Relaxed point defects in Sc2GeO5 (C2/c)

Each is one defect in a periodic cell, named by the atoms that it adds and removes. Nearby atoms may have rearranged, and its site needn't be the most stable one. Unless it was free, the lattice is the bulk crystal's, which may come from another functional.

One interstitial H atom (Ge12HO60Sc24, charge -1), loosely relaxed in r2SCAN:
97
Lattice="0 10.491 0 -0.6483 0 10.6351 10.9181 0 0.0017" pbc="T T T"
Ge 7.275 1.115 0.45
O 5.785 2.043 0.514
Ge 1.783 6.365 0.463
O 0.277 7.261 0.49
Sc 3.756 1.55 0.664
Sc 10.783 1.452 0.723
Sc 5.288 6.711 0.745
Sc 9.151 6.792 0.651
O 1.801 2.115 0.795
O 7.204 7.365 0.78
O 8.743 1.817 1.112
O 3.241 7.125 1.088
O 5.534 4.74 1.206
O 8.959 4.73 1.183
O 1.61 4.772 1.212
O 0.153 9.985 1.179
O 3.488 9.995 1.198
O 7.008 10.013 1.178
O 9.252 8.198 2.241
O 3.841 2.829 2.347
O -0.125 2.435 2.648
Sc 1.781 3.296 2.609
Sc 7.212 8.577 2.616
Ge -0.147 8.998 2.627
Sc 8.89 3.282 2.737
Ge 5.328 3.751 2.671
O 5.293 7.708 2.67
Sc 3.356 8.538 2.711
O 1.312 8.038 2.945
O 6.823 2.857 2.989
H 8.159 6.206 3.035
O 1.671 4.75 4.115
O 5.135 4.794 4.102
O 3.497 10.037 4.096
O 10.558 9.993 4.083
O 7.08 10.075 4.062
O 1.903 1.911 4.239
O 9.329 4.629 4.19
O 8.85 2.08 4.54
Ge 8.704 6.34 4.518
O 3.325 7.376 4.525
Sc -0.142 1.461 4.595
Sc 1.33 6.797 4.649
Sc 5.269 6.792 4.633
O 7.25 7.581 4.597
Sc 6.887 1.559 4.669
O 10.208 7.307 4.727
Ge 3.359 1.141 4.847
O 4.838 2.078 4.798
Ge 6.934 9.28 5.701
Ge 1.479 4.102 5.78
O 0.022 3.135 5.914
O 5.325 8.547 5.905
Sc 8.896 3.734 5.983
Sc 3.331 8.955 5.985
Sc 10.364 8.991 6.03
O 6.926 3.146 6.12
Sc 5 3.796 6.066
O 1.385 8.34 6.1
O 8.479 5.791 6.299
O 2.953 3.397 6.436
O 6.711 0.444 6.462
O -0.209 0.471 6.529
O 3.139 0.506 6.514
O 1.231 5.694 6.512
O 5.141 5.772 6.544
O 8.394 8.815 6.604
O 8.964 2.416 7.657
O 3.429 7.681 7.671
Ge -0.463 1.505 7.949
Sc 6.92 1.881 7.871
Sc 8.465 7.145 7.916
Sc 1.401 7.16 7.913
Sc 3.067 1.946 8.027
O 4.997 2.755 7.968
Ge 4.923 6.782 7.99
O 10.41 7.943 7.966
O 1.026 2.401 8.322
O 6.434 7.648 8.283
O 3.217 0.46 9.427
O 6.801 0.467 9.418
O 10.208 0.489 9.396
O 1.342 5.713 9.434
O 4.724 5.739 9.419
O 8.641 5.688 9.379
O 7.038 3.31 9.547
O 1.533 8.609 9.53
O 3.073 3.119 9.843
O 8.479 8.339 9.812
Sc 5.007 3.764 9.881
Sc 6.541 8.92 9.947
Sc -0.521 8.993 9.851
Sc 1.111 3.674 9.979
O 9.994 3.196 10.121
Ge 8.489 4.102 10.145
O 4.488 8.427 10.1
Ge 2.997 9.353 10.159

One interstitial H atom (Ge12HO60Sc24, atomic moments summing to 0.8 μB), loosely relaxed in r2SCAN:
97
Lattice="0 10.491 0 -0.6483 0 10.6351 10.9181 0 0.0017" pbc="T T T"
Ge 7.236 1.121 0.481
O 5.744 2.041 0.543
Ge 1.788 6.356 0.451
O 0.303 7.289 0.502
Sc 3.708 1.538 0.653
Sc 10.726 1.461 0.736
Sc 9.187 6.801 0.663
O 1.747 2.105 0.807
Sc 5.293 6.712 0.751
O 7.227 7.36 0.801
O 8.691 1.868 1.125
O 3.246 7.095 1.102
O 5.506 4.737 1.225
O 1.529 4.753 1.155
O 8.925 4.762 1.213
O 0.05 9.984 1.209
O 3.461 9.99 1.186
O 7.05 10.015 1.217
O 3.789 2.787 2.342
O 9.271 8.056 2.345
Sc 1.74 3.285 2.567
Sc 7.228 8.546 2.613
O 10.738 2.5 2.673
Sc 8.817 3.311 2.723
Ge 5.261 3.72 2.659
O 5.3 7.726 2.662
Sc 3.373 8.556 2.703
Ge 10.748 8.984 2.663
O 6.762 2.865 3.016
O 1.33 8.097 2.974
O 2.23 5.03 3.793
H 3.223 5.047 3.868
O 4.923 4.771 4.074
O 9.056 4.768 4.134
O 3.562 10.034 4.103
O 7.113 10.008 4.121
O 10.507 9.992 4.108
O 1.857 1.859 4.201
O 7.35 7.089 4.21
O 8.794 2.118 4.524
O 3.393 7.415 4.54
Sc -0.192 1.475 4.605
Sc 5.316 6.747 4.593
Sc 6.843 1.568 4.672
Sc 1.434 6.853 4.662
Ge 3.326 1.132 4.833
O 4.806 2.075 4.809
O 10.3 7.295 4.797
Ge 8.817 6.364 4.859
Ge 1.421 4.047 5.694
O 5.446 8.453 5.842
Ge 6.936 9.375 5.792
O -0.111 3.093 6.004
Sc 8.831 3.678 6.006
Sc 3.41 8.958 5.991
O 6.868 3.126 6.127
Sc 4.929 3.771 6.109
O 1.45 8.39 6.11
Sc 10.422 9.014 6.068
O 1.276 5.702 6.429
O 8.384 8.602 6.411
O 3.138 0.5 6.507
O 6.721 0.471 6.533
O 2.911 3.403 6.486
O 8.603 5.731 6.525
O 5.207 5.756 6.532
O -0.303 0.478 6.552
O 8.889 2.422 7.707
O 3.482 7.674 7.658
Sc 6.872 1.934 7.948
Sc 1.434 7.149 7.892
Ge 10.398 1.527 7.972
Sc 3.022 1.944 8.025
O 4.96 2.763 8.001
Ge 4.97 6.765 7.981
Sc 8.497 7.18 8.032
O 10.43 7.987 7.968
O 0.988 2.38 8.337
O 6.454 7.681 8.295
O 3.222 0.455 9.422
O 6.773 0.479 9.448
O 10.173 0.501 9.419
O 1.339 5.719 9.412
O 4.747 5.745 9.42
O 8.651 5.705 9.431
O 1.554 8.592 9.518
O 6.991 3.356 9.573
O 8.499 8.367 9.839
O 3.026 3.115 9.854
Sc 4.952 3.77 9.906
Sc -0.486 9.019 9.878
Sc 1.066 3.678 9.96
Sc 6.541 8.928 9.983
O 9.943 3.191 10.13
O 4.503 8.433 10.126
Ge 3.008 9.35 10.149
Ge 8.455 4.115 10.179

One interstitial Cu atom (CuGe12O60Sc24, charge +1), loosely relaxed in r2SCAN:
97
Lattice="0 10.491 0 -0.6483 0 10.6351 10.9181 0 0.0017" pbc="T T T"
Ge 7.246 1.125 0.442
O 5.758 2.05 0.505
Ge 1.756 6.413 0.505
O 0.268 7.333 0.493
Sc 3.732 1.557 0.648
Sc 9.15 6.83 0.616
Sc 10.758 1.463 0.74
Sc 5.286 6.722 0.742
O 1.771 2.162 0.805
O 7.214 7.38 0.778
O 8.711 1.863 1.084
O 5.528 4.745 1.211
O 8.924 4.755 1.184
O 3.243 7.069 1.151
O 0.056 9.988 1.213
O 3.464 10.011 1.202
O 7.061 10.027 1.187
O 1.326 4.883 1.359
O 3.817 2.82 2.334
O 9.271 8.039 2.346
Sc 1.806 3.234 2.638
Sc 7.218 8.56 2.592
O 10.755 2.461 2.656
Sc 8.784 3.234 2.673
Ge 5.295 3.741 2.655
Cu 10.752 5.175 2.656
O 5.295 7.741 2.654
Sc 3.372 8.56 2.716
Ge 10.755 8.965 2.656
O 6.774 2.82 2.977
O 1.321 8.039 2.964
O 9.261 4.883 3.952
O 5.062 4.744 4.098
O 1.668 4.755 4.126
O 3.532 10.026 4.122
O 7.126 10.011 4.108
O 10.536 9.988 4.097
O 1.88 1.862 4.227
O 7.348 7.069 4.156
O 8.819 2.161 4.506
O 3.377 7.379 4.531
Sc -0.168 1.463 4.57
Sc 5.305 6.721 4.566
Sc 6.858 1.556 4.661
Sc 1.44 6.83 4.694
O 4.833 2.049 4.806
Ge 8.834 6.413 4.807
O 10.322 7.332 4.818
Ge 3.345 1.123 4.867
O -0.021 3.202 5.818
Ge 1.472 4.122 5.806
O 5.45 8.449 5.816
Ge 6.939 9.371 5.778
Sc 8.874 3.691 5.973
Sc 3.415 8.943 5.994
O 6.91 3.142 6.098
Sc 4.973 3.788 6.058
O 1.455 8.382 6.141
Sc 10.444 9.038 6.076
O 2.933 3.361 6.407
O 8.604 5.715 6.441
O 8.395 8.586 6.373
O -0.275 0.531 6.535
O 3.154 0.491 6.536
O 6.76 0.473 6.521
O 1.279 5.712 6.55
O 5.194 5.759 6.527
O 8.949 2.483 7.656
O 3.485 7.685 7.672
Sc 6.894 1.957 7.915
Ge 10.43 1.555 7.973
Sc 3.048 1.957 8.029
O 4.971 2.774 7.972
Ge 4.972 6.768 7.972
Sc 1.446 7.186 7.951
Sc 8.496 7.186 7.996
O 10.43 8.007 7.974
O 0.993 2.483 8.288
O 6.458 7.686 8.273
O 3.186 0.474 9.424
O 6.789 0.493 9.409
O 10.217 0.531 9.409
O 8.664 5.712 9.397
O 4.75 5.759 9.417
O 7.01 3.361 9.538
O 1.337 5.716 9.506
O 1.548 8.588 9.57
O 3.033 3.141 9.845
O 8.488 8.382 9.803
Sc 4.97 3.788 9.886
Sc -0.5 9.039 9.87
Sc 1.067 3.691 9.972
Sc 6.528 8.944 9.951
O 9.964 3.203 10.126
Ge 8.47 4.122 10.139
O 4.493 8.45 10.128
Ge 3.003 9.372 10.167

One interstitial Cu atom (CuGe12O60Sc24, charge +3), loosely relaxed in r2SCAN:
97
Lattice="0 10.491 0 -0.6483 0 10.6351 10.9181 0 0.0017" pbc="T T T"
Ge 1.807 6.539 0.203
Ge 7.183 1.145 0.492
O 5.656 2.037 0.52
O 0.289 7.286 0.537
Sc 3.621 1.518 0.586
Sc 10.668 1.43 0.697
Sc 9.216 6.782 0.677
O 1.698 2.136 0.791
Sc 5.5 6.779 0.768
O 7.321 7.419 0.815
O 8.656 1.925 1.041
O 3.38 6.644 1.104
O 8.853 4.761 1.201
O 1.718 4.853 1.164
O 0.074 9.976 1.186
O 3.482 9.971 1.187
O 7.064 10.04 1.23
O 5.356 4.752 1.464
Cu 3.523 4.852 1.468
O 3.663 3.147 2.197
O 9.328 8.035 2.361
O 10.648 2.42 2.637
Sc 1.52 3.246 2.62
Sc 7.311 8.593 2.648
Ge -0.099 8.953 2.63
Sc 8.783 3.305 2.698
O 5.341 7.746 2.651
Sc 3.454 8.627 2.789
O 6.795 2.716 2.934
O 1.424 8.067 2.909
Ge 5.27 3.544 2.979
O 1.645 4.746 4.044
O 1.855 1.823 4.098
O 8.971 4.763 4.098
O 10.573 9.943 4.087
O 3.619 10.075 4.121
O 5.09 4.77 4.215
O 7.381 7.15 4.242
O 7.175 9.994 4.164
O 8.802 2.103 4.537
O 4.798 2.179 4.484
O 3.425 7.398 4.526
Sc -0.208 1.414 4.573
Sc 1.464 6.81 4.607
Sc 5.361 6.757 4.62
Sc 6.902 1.507 4.686
Ge 3.332 1.194 4.814
Ge 8.837 6.363 4.838
O 10.349 7.254 4.81
Ge 1.475 4.094 5.719
O -0.025 3.192 5.772
Ge 6.963 9.354 5.831
O 5.468 8.439 5.869
Sc 8.846 3.693 5.976
Sc 3.453 8.96 5.996
Sc 10.46 8.993 6.04
O 6.861 3.107 6.106
Sc 4.972 3.835 6.136
O 1.495 8.368 6.093
O 2.931 3.256 6.276
O -0.248 0.486 6.503
O 3.231 0.542 6.472
O 6.67 0.466 6.531
O 1.394 5.687 6.466
O 8.627 5.729 6.511
O 8.429 8.637 6.468
O 5.168 5.772 6.614
O 8.927 2.424 7.652
O 3.504 7.746 7.743
Sc 1.472 7.153 7.828
Ge 10.405 1.497 7.93
Sc 6.894 1.93 7.928
Sc 2.998 1.936 7.984
O 4.922 2.765 7.99
Sc 8.531 7.17 8.026
O -0.412 8.012 7.99
Ge 4.982 6.795 8.054
O 0.969 2.437 8.224
O 6.483 7.685 8.333
O 1.265 5.649 9.311
O 3.015 0.396 9.379
O 6.739 0.516 9.449
O 10.217 0.502 9.388
O 8.682 5.713 9.443
O 6.965 3.389 9.513
O 4.779 5.742 9.499
O 2.983 3.124 9.833
Sc 4.947 3.727 9.833
O 1.619 8.274 9.816
O 8.543 8.383 9.83
Sc 0.99 3.647 9.87
Sc -0.496 9.026 9.868
Sc 6.614 8.982 9.97
O 9.925 3.221 10.151
Ge 8.418 4.124 10.167
O 4.553 8.439 10.177
Ge 3.04 9.309 10.165

One interstitial Cu atom (CuGe12O60Sc24, charge -1), loosely relaxed in r2SCAN:
97
Lattice="0 10.491 0 -0.6483 0 10.6351 10.9181 0 0.0017" pbc="T T T"
O 5.781 2.117 0.481
Ge 1.778 6.392 0.47
O 0.302 7.332 0.498
Sc 9.203 6.835 0.611
Sc 10.815 1.488 0.673
Sc 3.776 1.631 0.671
O 8.837 2.166 0.693
Sc 5.208 6.807 0.67
Ge 7.282 1.198 0.794
O 1.79 2.16 0.76
O 7.211 7.299 0.795
O 3.204 7.226 1.054
O 1.594 4.807 1.213
O 5.295 4.848 1.173
O 7.13 9.946 1.209
O 0.021 9.998 1.203
O 3.463 10.057 1.204
O 8.98 4.742 1.253
Cu 7.145 4.986 1.48
O 9.266 8.026 2.343
O 3.774 2.837 2.355
O 7.376 1.631 2.614
Sc 1.796 3.297 2.6
O 5.261 7.747 2.646
Sc 7.21 8.497 2.63
Ge 10.735 8.969 2.641
O -0.154 2.365 2.65
Sc 8.858 3.066 2.733
Sc 3.354 8.581 2.707
Ge 5.377 3.661 2.82
O 1.301 8.056 2.962
O 1.581 4.748 4.104
O 8.954 4.661 4.105
O 3.529 10.031 4.107
O 10.515 9.952 4.108
O 1.893 1.873 4.225
O 4.767 4.774 4.196
O 7.3 6.975 4.172
O 7.117 9.854 4.194
O 3.322 7.389 4.508
Sc -0.12 1.427 4.614
Sc 6.924 1.423 4.597
O 8.88 2.067 4.63
Sc 5.231 6.672 4.566
Sc 1.384 6.783 4.64
Ge 3.365 1.14 4.845
O 4.891 1.996 4.778
Ge 8.773 6.267 4.83
O 10.255 7.219 4.805
Ge 1.475 4.103 5.778
O -0.007 3.168 5.867
O 5.39 8.391 5.873
Ge 6.895 9.289 5.875
Sc 8.836 3.627 6.014
Sc 4.995 3.77 6.049
Sc 3.364 8.938 5.96
O 6.9 3.071 6.078
O 1.407 8.358 6.097
Sc 10.388 8.972 6.05
O 2.944 3.341 6.37
O 8.375 8.526 6.432
O -0.24 0.458 6.546
O 3.154 0.485 6.508
O 1.309 5.7 6.527
O 8.604 5.68 6.523
O 6.742 0.408 6.574
O 5.24 5.747 6.556
O 3.471 7.697 7.643
O 8.936 2.38 7.694
Ge 4.984 6.813 7.946
Sc 1.445 7.194 7.915
Ge -0.456 1.526 7.953
Sc 6.87 1.893 8.001
Sc 3.058 1.951 8.014
O 4.964 2.743 7.963
O 10.419 7.975 7.978
Sc 8.5 7.116 8.052
O 1.02 2.451 8.268
O 6.469 7.724 8.292
O 3.19 0.516 9.425
O 10.263 0.507 9.398
O 6.988 3.557 9.353
O 1.349 5.77 9.435
O 4.702 5.814 9.385
O 8.703 5.678 9.492
O 1.551 8.669 9.493
O 6.78 0.573 9.6
O 3.053 3.161 9.803
O 8.498 8.38 9.827
Sc 1.124 3.729 9.949
Sc 4.967 3.82 9.865
Sc -0.486 9.031 9.858
Sc 6.554 9.047 9.966
O 10.058 3.273 10.057
O 4.507 8.539 10.09
Ge 8.474 4.011 10.18
Ge 2.991 9.425 10.166

One interstitial Cu atom (CuGe12O60Sc24, atomic moments summing to 0.6 μB), relaxed in r2SCAN:
97
Lattice="0 10.491 0 -0.6483 0 10.6351 10.9181 0 0.0017" pbc="T T T"
Ge 7.24 1.115 0.454
O 5.762 2.056 0.499
Ge 1.787 6.383 0.477
O 0.331 7.353 0.465
Sc 3.735 1.549 0.638
Sc 10.753 1.475 0.726
Sc 5.307 6.715 0.749
Sc 9.221 6.807 0.715
O 1.776 2.124 0.784
O 7.238 7.358 0.806
O 8.706 1.843 1.096
O 3.255 7.103 1.111
O 5.529 4.734 1.216
O 8.915 4.715 1.211
O 1.514 4.787 1.238
O 0.083 10.019 1.197
O 3.485 10.007 1.18
O 7.004 10.024 1.199
O 3.823 2.789 2.336
O 9.243 8.176 2.327
Sc 1.796 3.233 2.609
Sc 7.213 8.568 2.609
O 10.755 2.464 2.655
Sc 8.795 3.234 2.701
Ge 5.296 3.721 2.655
Cu 10.754 5.418 2.658
O 5.295 7.725 2.655
Sc 3.377 8.568 2.7
Ge 10.754 9.028 2.655
O 6.769 2.79 2.974
O 1.347 8.177 2.984
O 1.678 4.714 4.099
O 5.063 4.734 4.095
O 9.074 4.788 4.071
O 3.585 10.025 4.111
O 7.106 10.007 4.13
O 10.508 10.017 4.112
O 1.885 1.844 4.214
O 7.335 7.103 4.199
O 8.816 2.124 4.525
O 3.352 7.358 4.504
Sc -0.163 1.474 4.582
Sc 5.283 6.715 4.561
Sc 1.369 6.805 4.594
Sc 6.857 1.549 4.671
O 4.829 2.056 4.812
Ge 8.801 6.383 4.835
O 10.259 7.35 4.847
Ge 3.351 1.115 4.856
O -0.024 3.207 5.827
Ge 1.473 4.123 5.789
O 5.432 8.432 5.829
Ge 6.918 9.363 5.799
Sc 8.858 3.694 5.978
Sc 3.387 8.918 5.964
O 6.902 3.131 6.111
Sc 4.972 3.784 6.062
O 1.435 8.383 6.11
Sc 10.427 9.041 6.076
O 2.931 3.37 6.415
O 8.378 8.631 6.438
O -0.26 0.531 6.537
O 3.15 0.479 6.521
O 6.713 0.47 6.531
O 1.261 5.723 6.496
O 8.596 5.726 6.497
O 5.195 5.753 6.531
O 8.94 2.46 7.661
O 3.482 7.676 7.655
Sc 6.894 1.944 7.926
Sc 1.436 7.191 7.911
Ge 10.43 1.551 7.972
Sc 3.049 1.943 8.018
O 4.971 2.767 7.973
Ge 4.971 6.771 7.973
Sc 8.506 7.19 8.034
O 10.43 8.011 7.973
O 1.002 2.461 8.282
O 6.46 7.677 8.29
O 3.232 0.47 9.414
O 6.794 0.479 9.424
O 10.203 0.532 9.406
O 1.345 5.728 9.45
O 8.683 5.723 9.449
O 4.748 5.753 9.414
O 7.013 3.37 9.53
O 1.564 8.634 9.504
O 3.041 3.131 9.833
O 8.506 8.383 9.835
Sc 4.972 3.784 9.883
Sc -0.485 9.041 9.867
Sc 1.086 3.694 9.966
Sc 6.555 8.918 9.981
O 9.967 3.207 10.116
O 4.509 8.431 10.116
Ge 3.025 9.363 10.146
Ge 8.47 4.122 10.156

One interstitial Cu atom (CuGe12O60Sc24, charge +2, atomic moments summing to 1 μB), relaxed in r2SCAN:
97
Lattice="0 10.491 0 -0.6483 0 10.6351 10.9181 0 0.0017" pbc="T T T"
Ge 7.246 1.112 0.447
O 5.763 2.04 0.501
Ge 1.754 6.398 0.504
O 0.274 7.323 0.507
Sc 3.754 1.529 0.625
Sc 9.152 6.879 0.604
Sc 10.759 1.441 0.733
Sc 5.287 6.713 0.743
O 1.781 2.133 0.804
O 7.216 7.372 0.779
O 8.712 1.858 1.091
O 5.569 4.735 1.219
O 3.242 7.022 1.171
O 0.053 9.978 1.211
O 3.465 9.993 1.182
O 7.064 10.016 1.192
O 9.19 4.775 1.293
O 1.299 4.855 1.367
O 3.834 2.797 2.319
O 9.273 8.032 2.352
Sc 1.851 3.153 2.608
Sc 7.214 8.553 2.604
O 10.755 2.485 2.656
Sc 8.741 3.153 2.704
Ge 5.296 3.737 2.655
Cu -0.163 4.994 2.657
O 5.296 7.735 2.656
Sc 3.377 8.554 2.708
Ge 10.754 8.962 2.657
O 6.758 2.797 2.992
O 1.319 8.033 2.96
O 9.292 4.855 3.946
O 1.403 4.775 4.02
O 5.022 4.736 4.092
O 7.35 7.022 4.142
O 3.53 10.016 4.119
O 7.126 9.993 4.13
O 10.538 9.978 4.101
O 1.88 1.856 4.22
O 8.811 2.132 4.507
O 3.375 7.371 4.532
Sc -0.168 1.441 4.578
Sc 5.304 6.713 4.568
Sc 6.837 1.528 4.686
Sc 1.438 6.879 4.707
O 4.829 2.041 4.81
Ge 8.837 6.398 4.808
O 10.317 7.324 4.806
Ge 3.346 1.111 4.864
O -0.043 3.173 5.831
Ge 1.419 4.122 5.763
O 5.449 8.435 5.823
Ge 6.936 9.36 5.802
Sc 8.859 3.661 5.997
Sc 3.423 8.939 6
O 6.904 3.127 6.105
Sc 4.966 3.788 6.056
Sc 10.432 9.028 6.084
O 1.452 8.386 6.15
O 2.905 3.377 6.328
O 8.617 5.689 6.436
O 8.392 8.559 6.378
O -0.285 0.518 6.536
O 3.147 0.489 6.532
O 6.757 0.463 6.547
O 1.298 5.71 6.506
O 5.198 5.753 6.527
O 8.944 2.468 7.673
O 3.483 7.675 7.672
Sc 6.894 1.958 7.938
Sc 1.45 7.168 7.949
Ge 10.431 1.541 7.974
Sc 3.049 1.957 8.008
O 4.971 2.79 7.973
Ge 4.972 6.76 7.973
Sc 8.493 7.168 7.998
O 10.431 7.98 7.974
O 0.999 2.469 8.274
O 6.461 7.675 8.275
O 3.185 0.462 9.399
O 6.797 0.49 9.414
O 10.229 0.518 9.411
O 8.646 5.711 9.44
O 4.745 5.752 9.419
O 1.327 5.689 9.512
O 7.039 3.377 9.619
O 1.551 8.556 9.571
O 3.039 3.127 9.84
O 8.491 8.386 9.797
Sc 4.977 3.788 9.89
Sc 6.521 8.94 9.947
Sc -0.489 9.027 9.864
Sc 1.084 3.662 9.95
O 9.986 3.172 10.114
O 4.494 8.436 10.124
Ge 3.006 9.359 10.145
Ge 8.525 4.122 10.184
